Relaxed point defects in RbHoBr4 (C2/c)

Each is one defect in a periodic cell, named by the atoms that it adds and removes. Nearby atoms may have rearranged, and its site needn't be the most stable one. Unless it was free, the lattice is the bulk crystal's, which may come from another functional.

One Br vacancy (Br31Ho8Rb8, charge +1), relaxed in r2SCAN+rVV10:
47
Lattice="-7.7913 -7.5717 6.9537 7.7913 -7.5717 -6.9537 5.5605 0 12.8291" pbc="T T T"
Br 5.436 -6.698 -4.683
Br 7.759 -8.625 -2.434
Br 2.41 -12.3 -1.917
Ho 5.959 -6.459 -1.9
Br 4.05 -4.585 -1.704
Br 4.103 -8.559 -1.372
Br 6.518 -6.59 0.818
Br 6.616 -10.48 1.196
Br 1.643 -2.223 1.249
Ho 4.639 -8.677 1.395
Rb 4.731 -3.484 1.425
Br 2.711 -10.554 1.622
Rb -0.697 -10.446 1.815
Ho -0.786 -1.36 1.9
Br 2.804 -6.576 1.952
Br -2.357 -3.436 2.106
Br 5.219 -8.521 4.13
Br 5.335 -4.612 4.502
Br 0.152 -12.286 4.557
Rb 3.466 -11.672 4.747
Ho 3.376 -6.44 4.72
Br 1.372 -4.645 4.921
Br 1.568 -8.558 5.313
Rb -2 -4.495 5.355
Br 3.975 -6.578 7.46
Rb 7.524 -10.848 7.805
Br 4.134 -10.514 7.857
Rb 2.118 -3.475 8.024
Ho 2.172 -8.674 8.066
Br 5.397 -2.888 8.149
Br 0.223 -10.511 8.275
Br 0.317 -6.584 8.664
Ho 5.984 -14.062 10.776
Br 2.738 -8.561 10.822
Br 2.886 -4.618 11.147
Rb 6.251 -4.086 11.214
Rb 0.92 -11.776 11.297
Ho 0.926 -6.447 11.4
Br 4.27 -12.269 11.757
Br -0.992 -4.6 11.751
Br -0.956 -8.552 11.916
Br 4.397 -0.927 11.957
Br 1.466 -6.676 14.156
Br 1.483 -10.655 14.436
Ho -0.388 -8.76 14.616
Br -2.306 -6.57 15.109
Br 0.12 -8.49 17.391

One Br vacancy (Br31Ho8Rb8, charge -1), loosely relaxed in r2SCAN+rVV10:
47
Lattice="-7.7913 -7.5717 6.9537 7.7913 -7.5717 -6.9537 5.5605 0 12.8291" pbc="T T T"
Br 5.283 -6.487 -4.687
Br 7.821 -8.385 -2.699
Ho 5.93 -6.432 -1.99
Br 3.927 -4.663 -1.623
Br 2.609 -12.419 -1.534
Br 4.09 -8.537 -1.361
Br 6.519 -6.597 0.781
Br 6.58 -10.544 1.03
Ho 4.679 -8.668 1.381
Rb 4.669 -3.376 1.367
Br 1.357 -2.772 1.385
Ho -0.588 -0.868 1.416
Rb -0.557 -11.232 1.53
Br 2.692 -10.424 1.776
Br 2.831 -6.563 1.981
Br 5.256 -8.531 4.126
Br 5.345 -4.637 4.417
Ho 3.393 -6.459 4.728
Br 0.013 -12.074 4.763
Rb 3.419 -11.775 4.756
Rb -1.878 -3.945 4.756
Br 1.448 -4.624 5.054
Br 1.57 -8.542 5.349
Br 3.984 -6.584 7.471
Br 4.148 -10.455 7.749
Br 5.591 -3.128 8.037
Rb 7.413 -11.285 8.135
Ho 2.167 -8.675 8.095
Rb 2.187 -3.37 8.146
Br 0.243 -10.533 8.391
Br 0.315 -6.603 8.711
Br 2.742 -8.58 10.832
Br 2.906 -4.761 11.119
Rb 6.178 -4.076 11.221
Br 4.225 -12.207 11.26
Ho 6.088 -14.193 11.4
Rb 0.908 -11.732 11.495
Ho 0.895 -6.495 11.469
Br 4.176 -1.14 11.515
Br -0.987 -4.596 11.793
Br -0.929 -8.582 12.03
Br 1.485 -6.623 14.208
Br 1.683 -10.443 14.483
Br 2.844 -2.695 14.589
Ho -0.384 -8.715 14.827
Br -2.261 -6.755 15.378
Br 0.218 -8.624 17.533

One Rb vacancy (Br32Ho8Rb7, charge -1), relaxed in r2SCAN+rVV10:
47
Lattice="-7.7913 -7.5717 6.9537 7.7913 -7.5717 -6.9537 5.5605 0 12.8291" pbc="T T T"
Br 5.277 -6.679 -4.709
Br 7.76 -8.556 -2.547
Br 2.652 -12.277 -1.979
Ho 5.929 -6.421 -2.008
Br 3.898 -4.689 -1.641
Br 4.106 -8.563 -1.387
Br 6.488 -6.586 0.771
Br 1.257 -14.251 1.086
Br 6.652 -10.474 1.116
Ho 4.638 -8.69 1.357
Rb 4.665 -3.465 1.378
Br 1.3 -3.002 1.419
Br 2.708 -10.492 1.599
Ho -0.628 -1.116 1.662
Br 2.837 -6.578 2.002
Br 5.249 -8.55 4.125
Br 5.393 -4.643 4.464
Rb 3.343 -11.67 4.636
Br 0.041 -12.169 4.687
Ho 3.428 -6.468 4.731
Br 1.494 -4.617 5.03
Rb -1.846 -4.101 5.003
Br 1.558 -8.514 5.347
Br 4.003 -6.579 7.487
Br 4.101 -10.498 7.732
Rb 7.435 -11.044 7.837
Ho 2.157 -8.67 8.077
Rb 2.155 -3.428 8.086
Br 5.45 -2.912 8.092
Br 0.21 -10.492 8.419
Br 0.313 -6.579 8.672
Br 2.756 -8.523 10.808
Br 2.833 -4.633 11.134
Ho 6.175 -13.998 11.21
Rb 6.166 -4.114 11.156
Ho 0.891 -6.475 11.431
Br 4.284 -12.168 11.476
Rb 0.982 -11.678 11.506
Br -1.067 -4.641 11.697
Br 4.341 -0.986 11.748
Br -0.934 -8.558 12.031
Br 1.478 -6.59 14.161
Br 1.6 -10.511 14.557
Br 3.001 -2.998 14.742
Ho -0.324 -8.704 14.8
Br -2.176 -6.595 15.391
Br 0.202 -8.572 17.546

One interstitial Br atom (Br33Ho8Rb8, charge +1), relaxed in r2SCAN+rVV10:
49
Lattice="-7.7913 -7.5717 6.9537 7.7913 -7.5717 -6.9537 5.5605 0 12.8291" pbc="T T T"
Br 5.303 -6.694 -4.727
Br 7.548 -8.714 -2.437
Br 2.507 -12.049 -2.163
Ho 5.687 -6.631 -1.986
Br 4.186 -4.426 -1.739
Br 3.785 -8.482 -1.336
Br 6.461 -6.635 0.691
Br 6.455 -10.592 0.964
Ho 4.615 -8.692 1.392
Rb 4.724 -3.41 1.46
Br 1.356 -3.049 1.518
Br 2.611 -10.45 1.709
Ho -0.491 -1.111 1.7
Rb -0.775 -10.24 1.797
Br 2.844 -6.564 2.002
Br 1.122 -13.553 2.549
Br 5.33 -8.542 4.083
Br 5.426 -4.642 4.494
Br 0.126 -12.372 4.627
Rb 3.612 -11.716 4.726
Ho 3.466 -6.465 4.746
Rb -1.899 -4.337 4.864
Br 1.462 -4.71 5.06
Br 1.673 -8.638 5.26
Br -5.732 -7.16 7.474
Br 4.053 -6.676 7.473
Rb 7.578 -10.775 7.564
Br 4.202 -10.59 7.846
Ho 2.223 -8.767 8.02
Br 0.297 -10.675 8.135
Rb 2.044 -3.436 8.111
Br 5.38 -2.848 8.114
Br 0.354 -6.711 8.589
Br 2.743 -8.687 10.784
Ho 6.207 -13.961 10.876
Br 3.013 -4.775 11.055
Rb 6.322 -4.083 11.135
Rb 1.016 -11.837 11.255
Ho 0.986 -6.515 11.318
Br -0.866 -4.572 11.521
Br 4.513 -0.925 11.775
Br 4.398 -12.269 11.895
Br -0.968 -8.538 11.86
Br 1.492 -6.641 14.077
Br 1.454 -10.622 14.374
Ho -0.417 -8.705 14.573
Br 3.144 -2.956 14.646
Br -2.231 -6.54 15.186
Br 0.308 -8.466 17.295

One interstitial Br atom (Br33Ho8Rb8, charge -1), relaxed in r2SCAN+rVV10:
49
Lattice="-7.7913 -7.5717 6.9537 7.7913 -7.5717 -6.9537 5.5605 0 12.8291" pbc="T T T"
Br 5.277 -6.624 -4.709
Br 7.733 -8.451 -2.536
Br 2.88 -12.394 -1.93
Ho 5.732 -6.516 -1.913
Br 3.645 -4.833 -1.707
Br 4.009 -8.691 -1.237
Br 6.272 -6.569 0.805
Br 1.279 -14.202 1.076
Br 9.962 -6.886 1.073
Br 6.589 -10.479 1.197
Rb 4.663 -3.437 1.263
Br 1.297 -2.945 1.365
Rb -0.603 -11.048 1.639
Ho 4.577 -8.74 1.563
Ho -0.621 -1.079 1.668
Br 2.728 -10.605 2.112
Br 2.757 -6.59 2.085
Br 5.334 -8.398 4.221
Br 5.571 -4.569 4.328
Br -0.273 -12.085 4.798
Ho 3.535 -6.282 4.789
Br 1.716 -4.315 5.095
Rb -1.635 -4.109 5.055
Br 1.583 -8.287 5.341
Rb 3.069 -12.548 5.451
Br 4.046 -6.453 7.523
Br 4.104 -10.347 7.824
Rb 7.436 -11.035 7.911
Br 5.585 -2.961 8.024
Rb 2.197 -2.592 8.047
Ho 2.15 -8.504 8.063
Br 0.198 -10.348 8.303
Br 0.233 -6.472 8.61
Rb 1.213 -12.6 10.622
Br 2.725 -8.284 10.784
Br 2.566 -4.311 11.028
Rb 5.923 -4.135 11.145
Br 4.568 -12.125 11.329
Ho 0.766 -6.295 11.342
Br 4.385 -0.906 11.741
Br -1.268 -4.585 11.804
Br -1.017 -8.418 11.939
Br 1.634 -10.598 14.014
Br 1.563 -6.587 14.044
Ho -0.228 -8.759 14.59
Br 3.017 -2.94 14.812
Br -1.946 -6.607 15.344
Br 0.336 -8.698 17.393
Ho -1.411 -6.54 18.058

One interstitial Rb atom (Br32Ho8Rb9, charge +1), relaxed in r2SCAN+rVV10:
49
Lattice="-7.7913 -7.5717 6.9537 7.7913 -7.5717 -6.9537 5.5605 0 12.8291" pbc="T T T"
Br 5.394 -6.515 -4.668
Br 7.745 -8.615 -2.545
Br 2.359 -12.076 -2.004
Ho 6.055 -6.407 -1.96
Br 4.338 -4.372 -1.635
Br 4.083 -8.353 -1.421
Br 6.543 -6.577 0.832
Br 1.169 -14.114 1.028
Br 6.492 -10.514 1.09
Ho 4.6 -8.602 1.315
Br 2.571 -10.341 1.445
Br 1.319 -2.919 1.393
Rb 4.649 -3.273 1.518
Ho -0.635 -1.104 1.646
Rb -0.67 -11.031 1.659
Br 2.808 -6.498 1.948
Br 5.216 -8.501 4.057
Rb 3.787 -11.713 4.167
Br 5.16 -4.59 4.548
Ho 3.281 -6.507 4.714
Br 0.499 -12.43 4.777
Rb -2.033 -4.139 4.956
Br 1.293 -4.746 5.081
Br 1.507 -8.656 5.302
Br 3.994 -6.76 7.443
Br 4.042 -10.709 7.468
Rb 7.423 -10.983 7.705
Rb 2.151 -13.474 7.886
Ho 2.159 -8.808 8.022
Br 5.441 -2.917 8.131
Rb 2.082 -3.702 8.177
Br 0.27 -10.717 8.505
Br 0.312 -6.796 8.697
Br 2.793 -8.762 10.76
Ho 6.091 -14.017 11.137
Br 3.121 -4.91 11.133
Rb 6.438 -4.195 11.128
Br 3.948 -12.368 11.315
Ho 1.065 -6.605 11.43
Br -0.743 -4.609 11.565
Br 4.343 -1.03 11.722
Rb 0.648 -11.742 11.753
Br -0.922 -8.564 12.047
Br 1.494 -6.629 14.197
Br 1.585 -10.515 14.643
Br 2.921 -2.865 14.732
Ho -0.365 -8.693 14.799
Br -2.228 -6.594 15.301
Br 0.206 -8.452 17.526

Br in place of one Rb atom (Br33Ho8Rb7, charge +2), loosely relaxed in r2SCAN+rVV10:
48
Lattice="-7.7913 -7.5717 6.9537 7.7913 -7.5717 -6.9537 5.5605 0 12.8291" pbc="T T T"
Br 7.699 -8.252 -2.672
Br 2.594 -12.043 -2.088
Ho 5.593 -6.463 -2.099
Br 3.832 -4.5 -1.582
Br 3.891 -8.508 -1.383
Br 6.453 -6.515 0.554
Br 6.737 -10.366 0.955
Br 1.346 -14.277 1.081
Br 1.173 -2.886 1.17
Ho 4.672 -8.659 1.343
Br -0.795 -11.592 1.501
Br 2.88 -10.67 1.582
Rb 4.544 -3.344 1.575
Ho -0.749 -1.029 1.583
Br 2.831 -6.624 2.008
Br -0.522 -11.738 4.029
Br 5.281 -8.614 4.082
Br 5.507 -4.778 4.509
Rb 3.209 -11.73 4.797
Br -5.133 -8.4 4.75
Br 11.977 -8.117 4.772
Ho 3.457 -6.53 4.761
Br 1.616 -4.569 4.963
Rb -1.773 -4.372 4.982
Br 1.6 -8.58 5.373
Br 4.064 -6.706 7.511
Rb 7.447 -10.771 7.63
Br 4.015 -10.694 8.002
Rb 2.332 -3.411 8.038
Ho 2.151 -8.717 8.127
Br 10.43 -6.862 8.077
Br 0.146 -10.525 8.353
Br 5.818 -3.09 8.351
Br 0.338 -6.604 8.684
Br 2.748 -8.501 10.868
Ho 6.38 -14.011 11.193
Br 2.676 -4.485 11.205
Rb 6.028 -4.929 11.312
Rb 1.078 -11.803 11.364
Ho 0.853 -6.47 11.431
Br -1.231 -4.777 11.721
Br 4.713 -11.612 11.796
Br -0.893 -8.62 12.141
Br 1.573 -6.604 14.171
Br 1.564 -10.716 14.567
Br 3.072 -3.061 14.749
Ho -0.218 -8.633 14.852
Br -2.148 -6.63 15.465

Br in place of one Rb atom (Br33Ho8Rb7, charge +1, atomic moments summing to 0.8 μB), loosely relaxed in r2SCAN+rVV10:
48
Lattice="-7.7913 -7.5717 6.9537 7.7913 -7.5717 -6.9537 5.5605 0 12.8291" pbc="T T T"
Br 7.696 -8.248 -2.665
Br 2.629 -12.077 -2.107
Ho 5.588 -6.446 -2.096
Br 3.782 -4.541 -1.589
Br 3.927 -8.526 -1.382
Br 6.44 -6.487 0.551
Br 6.786 -10.353 0.951
Br 1.339 -14.268 1.087
Br 1.203 -2.889 1.183
Ho 4.703 -8.693 1.347
Br -0.794 -11.596 1.511
Rb 4.549 -3.397 1.541
Br 2.876 -10.636 1.578
Ho -0.739 -1.058 1.59
Br 2.861 -6.635 2.007
Br -0.492 -11.749 4.044
Br 5.288 -8.621 4.095
Br 5.503 -4.745 4.508
Ho 3.488 -6.516 4.748
Rb 3.214 -11.686 4.752
Br -5.158 -8.419 4.756
Br 12.003 -8.138 4.777
Br 1.611 -4.593 4.965
Rb -1.772 -4.318 4.992
Br 1.603 -8.561 5.364
Br 4.058 -6.692 7.509
Rb 7.467 -10.818 7.643
Br 4.027 -10.663 7.961
Rb 2.333 -3.431 8.03
Ho 2.145 -8.712 8.111
Br 10.452 -6.857 8.08
Br 0.155 -10.525 8.34
Br 5.776 -3.081 8.366
Br 0.325 -6.607 8.674
Br 2.732 -8.501 10.852
Ho 6.394 -13.986 11.21
Br 2.662 -4.511 11.18
Rb 5.999 -4.875 11.34
Rb 1.064 -11.747 11.391
Ho 0.826 -6.469 11.428
Br -1.242 -4.782 11.733
Br 4.649 -11.655 11.793
Br -0.895 -8.639 12.143
Br 1.55 -6.626 14.161
Br 1.571 -10.688 14.598
Br 3.072 -3.064 14.761
Ho -0.249 -8.649 14.861
Br -2.152 -6.617 15.482

Rb in place of one Br atom (Br31Ho8Rb9, charge -2), relaxed in r2SCAN+rVV10:
48
Lattice="-7.7913 -7.5717 6.9537 7.7913 -7.5717 -6.9537 5.5605 0 12.8291" pbc="T T T"
Ho 7.185 -8.376 -5.052
Br 7.926 -8.604 -2.315
Ho 6.039 -6.507 -2.209
Br 2.695 -12.306 -2.123
Br 3.882 -4.772 -1.619
Br 4.174 -8.576 -1.3
Br 6.55 -6.532 0.721
Br 1.392 -14.122 1.032
Br 6.953 -10.362 1.158
Ho 4.847 -8.679 1.412
Br 1.34 -2.761 1.515
Rb -0.272 -11.151 1.572
Br 3.11 -10.78 1.576
Rb 4.447 -3.928 1.761
Br 2.801 -6.896 2.118
Br 5.253 -8.829 4.221
Rb 3.012 -11.977 4.73
Br 5.506 -4.976 4.699
Br -5.218 -8.596 4.776
Ho 3.413 -6.822 5.012
Br 1.499 -4.868 4.989
Br 1.392 -8.857 5.071
Rb -1.772 -3.971 5.082
Rb -1.861 -9.689 5.227
Rb 7.346 -10.973 7.714
Br 3.872 -10.642 7.711
Br 4.19 -6.644 7.724
Ho 2.103 -8.56 7.815
Rb 2.442 -3.531 7.903
Br 10.684 -6.404 7.966
Br 5.781 -3.014 8.218
Br -0.146 -10.232 8.262
Br 0.296 -6.463 8.577
Br 2.676 -8.495 10.701
Ho 6.238 -14.072 11.15
Br 2.671 -4.492 11.134
Rb 0.977 -11.55 11.331
Ho 0.843 -6.484 11.338
Br 4.36 -12.136 11.354
Rb 6.077 -4.076 11.402
Br -1.296 -4.861 11.714
Br 4.418 -0.919 11.851
Br -0.865 -8.654 12.081
Br 1.485 -6.451 14.113
Br 1.984 -10.212 14.506
Ho -0.197 -8.62 14.826
Br 2.983 -2.711 14.897
Br -2.175 -6.678 15.361

Rb in place of one Ho atom (Br32Ho7Rb9, charge -2), relaxed in r2SCAN+rVV10:
48
Lattice="-7.7913 -7.5717 6.9537 7.7913 -7.5717 -6.9537 5.5605 0 12.8291" pbc="T T T"
Br 5.036 -6.371 -4.335
Br 7.811 -8.378 -1.955
Ho 5.893 -6.385 -1.759
Br 3.987 -4.49 -1.306
Br 3.995 -8.451 -1.166
Br 1.501 -13.937 0.722
Br 6.408 -6.526 1.086
Br 6.549 -10.578 1.199
Ho 4.652 -8.692 1.523
Br 1.479 -3.389 1.633
Rb -0.634 -11.298 1.666
Rb 4.673 -3.272 1.693
Rb -0.622 -1.047 1.674
Br 2.663 -10.494 1.762
Br 2.771 -6.707 2.204
Br 5.228 -8.655 4.294
Br 5.421 -4.771 4.609
Rb 3.35 -11.895 4.7
Rb -1.828 -3.852 4.821
Br 0.021 -12.07 4.863
Ho 3.394 -6.518 4.883
Br 1.54 -8.612 5.373
Br 1.508 -4.677 5.371
Rb 7.416 -10.832 7.524
Br 4.056 -6.772 7.588
Br 4.047 -10.662 7.725
Br 5.54 -3.003 8.021
Ho 2.15 -8.794 8.085
Rb 2.15 -2.758 8.09
Br 0.248 -10.658 8.439
Br 0.248 -6.769 8.585
Br 8.111 -12.066 10.515
Br 2.757 -8.619 10.797
Br 2.799 -4.684 10.803
Ho 6.204 -13.959 10.976
Br 4.289 -0.809 11.18
Br 4.282 -12.074 11.297
Ho 0.908 -6.519 11.291
Rb 6.133 -3.854 11.35
Rb 0.952 -11.897 11.459
Br -1.116 -4.77 11.566
Br -0.928 -8.654 11.877
Br 1.537 -6.713 13.969
Br 1.628 -10.506 14.404
Br 2.819 -3.38 14.539
Ho -0.35 -8.694 14.648
Br -2.104 -6.529 15.085
Br 0.311 -8.453 17.336

Ho in place of one Br atom (Br31Ho9Rb8, charge -2), relaxed in r2SCAN+rVV10:
48
Lattice="-7.7913 -7.5717 6.9537 7.7913 -7.5717 -6.9537 5.5605 0 12.8291" pbc="T T T"
Ho 7.222 -8.136 -5.666
Br 7.651 -8.234 -2.697
Ho 5.656 -6.449 -2.04
Br 2.807 -12.575 -1.618
Br 3.462 -4.937 -1.517
Br 4.014 -8.72 -1.326
Br 6.405 -6.649 0.707
Br 6.755 -10.511 1.081
Rb 4.915 -3.445 1.188
Rb -0.493 -11.269 1.428
Ho 4.7 -8.798 1.424
Br 1.855 -2.066 1.531
Br 2.893 -10.772 1.823
Br 2.776 -6.772 2.035
Br 5.297 -8.586 4.149
Br 5.435 -4.704 4.344
Br 11.555 -8.413 4.572
Ho 3.471 -6.504 4.75
Br -0.487 -11.871 4.819
Rb -1.699 -3.887 4.844
Br -5.258 -8.641 4.902
Rb 3.088 -12.134 4.964
Br 1.583 -4.582 5.012
Br 1.573 -8.522 5.414
Ho -5.324 -7.007 7.361
Br 4 -6.509 7.506
Br 4.282 -10.287 7.604
Br 10.613 -6.468 8.049
Rb 7.439 -11.31 8.108
Rb 2.372 -3.293 8.107
Ho 2.226 -8.644 8.167
Br 5.744 -3.156 8.325
Br 0.49 -10.687 8.479
Br 0.264 -6.694 8.757
Br 2.793 -8.492 10.894
Ho 5.963 -14.308 11.093
Br 4.399 -11.951 11.067
Br 2.716 -4.687 11.113
Ho 0.784 -6.534 11.546
Rb 1.073 -11.657 11.727
Rb 5.878 -3.703 11.688
Br -1.174 -4.703 11.818
Br -0.864 -8.691 12.17
Br 1.48 -6.504 14.273
Br 3.504 -2.973 14.518
Br 1.85 -10.232 14.646
Ho -0.361 -8.581 15.058
Br -2.46 -6.738 15.16

Ho in place of one Br atom (Br31Ho9Rb8, charge -1, atomic moments summing to 0.9 μB), loosely relaxed in r2SCAN+rVV10:
48
Lattice="-7.7913 -7.5717 6.9537 7.7913 -7.5717 -6.9537 5.5605 0 12.8291" pbc="T T T"
Ho 7.325 -8.144 -5.533
Br 7.666 -8.293 -2.586
Ho 5.669 -6.467 -1.995
Br 2.744 -12.499 -1.782
Br 3.483 -4.93 -1.512
Br 4.003 -8.738 -1.328
Br 6.38 -6.69 0.752
Br 6.754 -10.545 1.083
Rb 5.013 -3.47 1.164
Ho 4.676 -8.865 1.41
Rb -0.476 -11.187 1.508
Br 2.053 -1.915 1.561
Br -1.807 -3.084 1.698
Br 2.946 -10.958 1.782
Br 2.722 -6.866 1.996
Br 5.233 -8.654 4.138
Br 5.437 -4.764 4.306
Br 11.559 -8.371 4.71
Ho 3.431 -6.523 4.7
Br -0.498 -11.871 4.872
Br -5.364 -8.531 4.851
Br 1.588 -4.558 4.886
Rb -1.737 -3.973 4.876
Rb 3.03 -11.971 5.063
Br 1.539 -8.529 5.429
Ho -5.44 -6.804 7.379
Br 3.957 -6.479 7.459
Br 4.36 -10.247 7.673
Rb 7.612 -11.18 7.949
Rb 2.346 -3.321 7.999
Br 10.677 -6.514 8.096
Ho 2.249 -8.649 8.168
Br 5.725 -3.152 8.357
Br 0.587 -10.756 8.467
Br 0.216 -6.738 8.717
Br 2.785 -8.439 10.893
Ho 5.837 -14.146 11.139
Br 2.611 -4.583 11.093
Br 4.274 -11.882 11.171
Ho 0.764 -6.505 11.481
Rb 0.991 -11.744 11.724
Br -1.274 -4.771 11.795
Rb 5.869 -3.741 11.78
Br -0.876 -8.714 12.14
Br 1.462 -6.551 14.214
Br 1.821 -10.3 14.642
Ho -0.337 -8.674 14.959
Br -2.282 -6.693 15.184

Ho in place of one Br atom (Br31Ho9Rb8, charge -3, atomic moments summing to 2.2 μB), relaxed in r2SCAN+rVV10:
48
Lattice="-7.7913 -7.5717 6.9537 7.7913 -7.5717 -6.9537 5.5605 0 12.8291" pbc="T T T"
Ho 7.302 -8.118 -5.598
Br 7.684 -8.4 -2.623
Ho 5.776 -6.509 -1.991
Br 2.667 -12.533 -1.689
Br 3.693 -4.837 -1.462
Br 3.996 -8.677 -1.309
Br 6.459 -6.716 0.769
Br 6.667 -10.519 1.071
Rb -0.579 -11.308 1.438
Br 1.847 -2.17 1.424
Ho 4.624 -8.776 1.46
Rb 4.858 -3.646 1.518
Br 2.82 -10.795 1.719
Br 2.827 -6.748 2.142
Br 5.208 -8.772 4.177
Br 5.495 -4.977 4.525
Br -0.236 -12.073 4.779
Rb 3.273 -11.969 4.885
Br -5.235 -8.579 4.89
Rb -1.756 -3.97 4.869
Ho 3.384 -6.73 5.06
Br 1.543 -4.697 5.105
Br 1.364 -8.72 5.189
Ho -5.409 -7.014 7.422
Br 4.284 -10.284 7.621
Br 4.156 -6.385 7.748
Ho 2.256 -8.494 7.869
Rb 7.562 -11.155 7.99
Br 10.674 -6.471 8.137
Rb 2.261 -3.429 8.159
Br 5.614 -2.975 8.269
Br 0.351 -10.465 8.407
Br 0.318 -6.534 8.698
Br 2.754 -8.49 10.759
Ho 5.894 -14.254 10.994
Br 4.221 -12.001 11.082
Br 2.845 -4.691 11.191
Ho 0.888 -6.534 11.465
Rb 6.042 -3.773 11.539
Br 3.9 -0.969 11.54
Rb 0.94 -11.487 11.585
Br -1.013 -4.62 11.757
Br -0.922 -8.551 12.145
Br 1.502 -6.497 14.241
Br 1.732 -10.247 14.617
Br 3.329 -2.867 14.628
Ho -0.41 -8.492 15.041
Br -2.38 -6.492 15.057

Se in place of one Br atom (Br31Ho8Rb8Se, charge +1), loosely relaxed in r2SCAN+rVV10:
48
Lattice="-7.7913 -7.5717 6.9537 7.7913 -7.5717 -6.9537 5.5605 0 12.8291" pbc="T T T"
Ho 6.86 -8.391 -5.394
Br 7.668 -8.402 -2.732
Ho 5.703 -6.458 -1.969
Br 2.856 -12.533 -1.858
Br 3.655 -4.796 -1.526
Br 4.038 -8.696 -1.38
Br 6.428 -6.66 0.719
Br 1.768 -1.326 0.891
Se 0.541 -13.504 1.025
Br 6.57 -10.6 1.146
Ho 4.615 -8.767 1.374
Rb 4.662 -3.431 1.413
Br 2.577 -10.49 1.668
Br 2.771 -6.643 1.953
Rb -0.677 -9.603 2.315
Br 5.201 -8.619 4.112
Br 5.404 -4.711 4.445
Br -4.868 -8.839 4.504
Br -0.268 -12.088 4.594
Rb 3.256 -11.796 4.722
Ho 3.417 -6.507 4.698
Br 1.541 -4.556 4.826
Rb -1.744 -4.031 4.957
Br 1.507 -8.565 5.283
Br 3.932 -6.651 7.442
Br 4.15 -10.594 7.798
Rb 7.604 -11.202 7.903
Ho 2.155 -8.78 8.043
Rb 2.166 -3.458 7.969
Br 10.326 -6.81 8.178
Br 0.253 -10.676 8.258
Br 5.559 -3.047 8.253
Br 0.239 -6.745 8.624
Br 2.688 -8.683 10.79
Br 2.723 -4.728 11.008
Rb 0.984 -11.918 11.314
Ho 0.81 -6.579 11.354
Rb 5.949 -4.027 11.508
Br 4.214 -0.781 11.62
Br -1.143 -4.786 11.796
Br -1.004 -8.683 12.005
Br 4.818 -12.091 12.442
Br 1.562 -6.747 14.077
Br 1.7 -10.641 14.318
Br 3.658 -3.321 14.46
Ho -0.283 -8.847 14.684
Br -1.938 -6.711 15.669
Ho -1.07 -7 18.332

Se in place of one Br atom (Br31Ho8Rb8Se, atomic moments summing to 0.6 μB), loosely relaxed in r2SCAN+rVV10:
48
Lattice="-7.7913 -7.5717 6.9537 7.7913 -7.5717 -6.9537 5.5605 0 12.8291" pbc="T T T"
Ho 7.036 -8.542 -5.311
Br 5.259 -6.503 -4.683
Br 7.613 -8.569 -2.549
Br 2.576 -12.198 -1.99
Ho 5.862 -6.447 -1.914
Br 3.923 -4.604 -1.62
Br 4.005 -8.526 -1.351
Br 6.468 -6.604 0.812
Se 1.394 -14.381 1.09
Br 6.59 -10.507 1.092
Br 1.528 -2.427 1.265
Ho 4.622 -8.7 1.384
Rb 4.719 -3.417 1.428
Br 2.686 -10.552 1.655
Rb -0.669 -10.783 1.779
Br 2.798 -6.588 1.975
Br 5.208 -8.577 4.123
Br 5.395 -4.683 4.455
Br 0.046 -12.218 4.733
Rb 3.403 -11.799 4.705
Ho 3.399 -6.466 4.722
Br 1.465 -4.603 4.951
Rb -1.903 -4.159 5.003
Br 1.557 -8.555 5.317
Br 3.984 -6.603 7.461
Rb 7.488 -11.029 7.778
Br 4.118 -10.539 7.774
Ho 2.17 -8.703 8.06
Rb 2.139 -3.44 8.057
Br 5.481 -2.982 8.082
Br 0.234 -10.544 8.349
Br 0.314 -6.621 8.644
Br 2.739 -8.576 10.806
Br 2.849 -4.677 11.098
Ho 6.235 -14.074 11.205
Rb 6.145 -4.039 11.223
Rb 0.97 -11.758 11.4
Ho 0.889 -6.493 11.392
Br 4.329 -12.205 11.621
Br -1.04 -4.639 11.666
Br 4.255 -0.938 11.71
Br -0.958 -8.571 11.98
Br 1.462 -6.613 14.137
Br 1.561 -10.508 14.453
Ho -0.402 -8.683 14.737
Br 3.121 -3.075 14.695
Br -2.213 -6.612 15.381
Br 0.248 -8.577 17.455

Se in place of one Br atom (Br31Ho8Rb8Se, charge +2, atomic moments summing to 0.7 μB), relaxed in r2SCAN+rVV10:
48
Lattice="-7.7913 -7.5717 6.9537 7.7913 -7.5717 -6.9537 5.5605 0 12.8291" pbc="T T T"
Ho 7.236 -7.749 -5.037
Br 7.707 -8.436 -2.339
Ho 5.466 -6.697 -1.866
Br 3.96 -4.575 -1.326
Br 3.726 -8.76 -1.159
Se 0.633 -11.396 0.049
Br 6.329 -6.857 0.787
Br 6.475 -10.859 0.943
Br -0.557 -2.802 1.39
Ho 4.639 -8.997 1.455
Br 2.622 -10.967 1.816
Rb 4.464 -3.55 1.958
Br 2.686 -7.009 2.088
Rb -1.018 -9.312 2.6
Br -0.56 -12.749 3.392
Br 4.982 -9.164 4.196
Br 5.771 -5.458 4.44
Br -4.504 -4.865 4.626
Rb -1.311 -4.065 4.582
Ho 3.488 -6.815 4.802
Br 2.02 -4.526 4.793
Rb 2.974 -12.428 4.906
Br 11.927 -6.948 5.261
Br 1.333 -8.668 5.36
Br 3.875 -6.894 7.546
Rb 7.482 -11.088 7.584
Br 3.932 -10.794 7.704
Br -5.796 -7.173 8.001
Ho 1.975 -8.943 8.111
Rb 2.055 -3.732 8.129
Br 5.373 -3.114 8.249
Br 0.096 -10.86 8.375
Br 10.083 -7.536 8.443
Br 0.167 -6.864 8.713
Br 5.239 -11.277 10.665
Br 2.653 -8.734 10.818
Ho 6.701 -13.85 11.233
Br 2.567 -4.738 11.317
Rb 6.038 -4.334 11.305
Rb 1.206 -11.959 11.505
Ho 0.732 -6.728 11.458
Br -1.382 -5.099 11.763
Br -0.968 -8.926 12.105
Br 1.51 -6.922 14.175
Br 1.574 -10.782 14.674
Ho -0.41 -8.94 14.856
Br -2.052 -6.712 15.569
Br 0.169 -8.73 17.617
